Relaxed crystal structures

KFeF3 (I4/mcm), relaxed in r2SCAN+U:
{"group": "I4/mcm", "cell": {"a": 5.792, "c": 8.352}, "sites": [["K", "4a", 0, 0, 0.25], ["Fe", "4d", 0, 0.5, 0], ["F", "4b", 0, 0.5, 0.25], ["F", "8h", 0.2431, 0.7431, 0]]}

MgFeOF3 (Cc), relaxed in r2SCAN+U:
{"group": "Cc", "cell": {"a": 6.134, "b": 9.29, "c": 5.564, "beta": 123.16}, "sites": [["Fe", "4a", 0.883, 0.8969, 0.756], ["Mg", "4a", 0.3576, 0.8721, 0.7323], ["O", "4a", 0.0105, 0.0299, 0.0475], ["F", "4a", 0.7142, 0.7269, 0.4493], ["F", "4a", 0.7097, 0.7794, 0.9303], ["F", "4a", 0.5132, 0.9747, 0.5399]]}

Fe(HF2)F2 (Cc), relaxed in r2SCAN+U:
{"group": "Cc", "cell": {"a": 5.872, "b": 9.106, "c": 5.824, "beta": 122.96}, "sites": [["Fe", "4a", 0.875, 0.8822, 0.75], ["H", "4a", 0.6074, 0.8813, 0.9763], ["F", "4a", 0.0184, 0.0144, 0.0655], ["F", "4a", 0.685, 0.7439, 0.4465], ["F", "4a", 0.674, 0.7901, 0.8903], ["F", "4a", 0.5669, 1.0183, 0.5636]]}
